Relaxed crystal structures

Co3NiPt4 (P4/mmm), relaxed in r2SCAN:
{"group": "P4/mmm", "cell": {"a": 5.396, "c": 3.665}, "sites": [["Ni", "1a", 0, 0, 0], ["Co", "1c", 0.5, 0.5, 0], ["Co", "2f", 0, 0.5, 0], ["Pt", "4k", 0.2496, 0.2496, 0.5]]}

Co3NiPt5 (I4mm), relaxed in r2SCAN:
{"group": "I4mm", "cell": {"a": 2.695, "c": 33.473}, "sites": [["Pt", "2a", 0, 0, 0], ["Pt", "2a", 0, 0, 0.1086], ["Pt", "2a", 0, 0, 0.2175], ["Pt", "2a", 0, 0, 0.327], ["Pt", "2a", 0, 0, 0.4363], ["Co", "2a", 0, 0, 0.5538], ["Ni", "2a", 0, 0, 0.6629], ["Co", "2a", 0, 0, 0.7718], ["Co", "2a", 0, 0, 0.8827]]}

Co3NiPt5 (Cmcm), relaxed in r2SCAN:
{"group": "Cmcm", "cell": {"a": 3.842, "b": 33.073, "c": 3.839}, "sites": [["Pt", "4c", 0, 0.032, 0.25], ["Pt", "4c", 0, 0.1414, 0.25], ["Pt", "4c", 0, 0.25, 0.25], ["Pt", "4c", 0, 0.3586, 0.25], ["Pt", "4c", 0, 0.468, 0.25], ["Co", "4c", 0, 0.5858, 0.25], ["Ni", "4c", 0, 0.6961, 0.25], ["Co", "4c", 0, 0.8039, 0.25], ["Co", "4c", 0, 0.9139, 0.25]]}

U4Co3Ni (R3), relaxed in r2SCAN:
{"group": "R3", "cell": {"a": 8.82, "c": 5.51}, "sites": [["U", "3a", 0, 0, 0.0694], ["U", "9b", 0.858, 0.2181, 0.6382], ["Ni", "3a", 0, 0, 0.5973], ["Co", "9b", 0.0318, 0.5651, 0.466]]}

U4Co3Ni (P-4m2), relaxed in r2SCAN:
{"group": "P-4m2", "cell": {"a": 4.389, "c": 6.213}, "sites": [["Ni", "1a", 0, 0, 0], ["Co", "1c", 0.5, 0.5, 0.5], ["Co", "2g", 0, 0.5, 0.2451], ["U", "1d", 0, 0, 0.5], ["U", "1b", 0.5, 0.5, 0], ["U", "2g", 0, 0.5, 0.7459]]}

UCo (Fd-3m), relaxed in r2SCAN:
{"group": "Fd-3m", "origin": 1, "cell": {"a": 6.187}, "sites": [["U", "8a", 0, 0, 0], ["Co", "8b", 0.5, 0.5, 0.5]]}

U5Co3Ni (P3m1), relaxed in r2SCAN:
{"group": "P3m1", "cell": {"a": 4.372, "c": 8.417}, "sites": [["U", "1a", 0, 0, 0], ["U", "1b", "1/3", "2/3", 0.1253], ["Ni", "1c", "2/3", "1/3", 0.2377], ["Co", "1a", 0, 0, 0.3392], ["U", "1b", "1/3", "2/3", 0.4465], ["U", "1c", "2/3", "1/3", 0.5591], ["Co", "1a", 0, 0, 0.6604], ["Co", "1b", "1/3", "2/3", 0.7665], ["U", "1c", "2/3", "1/3", 0.8732]]}

Ta2Co3Ni (R-3m), relaxed in r2SCAN:
{"group": "R-3m", "cell": {"a": 4.709, "c": 12.023}, "sites": [["Ni", "3a", 0, 0, 0], ["Co", "9d", 0.5, 0, 0.5], ["Ta", "6c", 0, 0, 0.379]]}

U4Co3Ni (R3m), relaxed in r2SCAN:
{"group": "R3m", "cell": {"a": 4.389, "c": 21.522}, "sites": [["Ni", "3a", 0, 0, 0], ["Co", "3a", 0, 0, 0.1246], ["U", "3a", 0, 0, 0.2498], ["U", "3a", 0, 0, 0.3763], ["Co", "3a", 0, 0, 0.5002], ["Co", "3a", 0, 0, 0.6258], ["U", "3a", 0, 0, 0.7507], ["U", "3a", 0, 0, 0.8742]]}

U4Co3Ni (Pmm2), relaxed in r2SCAN:
{"group": "Pmm2", "cell": {"a": 4.175, "b": 4.037, "c": 8.073}, "sites": [["U", "1a", 0, 0, 0.138], ["U", "1b", 0, 0.5, 0.9053], ["U", "1c", 0.5, 0, 0.6504], ["U", "1d", 0.5, 0.5, 0.4061], ["Ni", "1a", 0, 0, 0.4355], ["Co", "1b", 0, 0.5, 0.6344], ["Co", "1c", 0.5, 0, 0.9203], ["Co", "1d", 0.5, 0.5, 0.1346]]}
